Relaxed crystal structures

CsTe4 (P21/c), relaxed in r2SCAN+rVV10:
{"group": "P2_1/c", "cell": {"a": 7.908, "b": 7.282, "c": 14.117, "beta": 94.48}, "sites": [["Cs", "4e", 0.1423, 0.1213, 0.3487], ["Te", "4e", 0.1227, 0.6132, 0.4645], ["Te", "4e", 0.3427, 0.5167, 0.2118], ["Te", "4e", 0.3779, 0.559, 0.6249], ["Te", "4e", 0.458, 0.1936, 0.567]]}

Tl2GeTe5 (I4/mcm), relaxed in r2SCAN+rVV10:
{"group": "I4/mcm", "cell": {"a": 8.334, "c": 14.952}, "sites": [["Tl", "4a", 0, 0, 0.25], ["Tl", "4c", 0, 0, 0], ["Ge", "4b", 0, 0.5, 0.25], ["Te", "4d", 0, 0.5, 0], ["Te", "16l", 0.1781, 0.6781, 0.1425]]}

PbSn3Te4 (Pm-3m), relaxed in r2SCAN+rVV10:
{"group": "Pm-3m", "cell": {"a": 6.376}, "sites": [["Pb", "1a", 0, 0, 0], ["Sn", "3c", 0, 0.5, 0.5], ["Te", "1b", 0.5, 0.5, 0.5], ["Te", "3d", 0.5, 0, 0]]}

Pb2SnGeTe4 (P4/mmm), relaxed in r2SCAN+rVV10:
{"group": "P4/mmm", "cell": {"a": 6.335, "c": 6.335}, "sites": [["Ge", "1a", 0, 0, 0], ["Sn", "1c", 0.5, 0.5, 0], ["Pb", "2e", 0, 0.5, 0.5], ["Te", "1b", 0, 0, 0.5], ["Te", "1d", 0.5, 0.5, 0.5], ["Te", "2f", 0, 0.5, 0]]}

TlBi2InTe4 (R-3m), relaxed in r2SCAN+rVV10:
{"group": "R-3m", "cell": {"a": 4.521, "c": 45.878}, "sites": [["Tl", "3a", 0, 0, 0], ["In", "3b", 0, 0, 0.5], ["Bi", "6c", 0, 0, 0.2479], ["Te", "6c", 0, 0, 0.1248], ["Te", "6c", 0, 0, 0.3802]]}
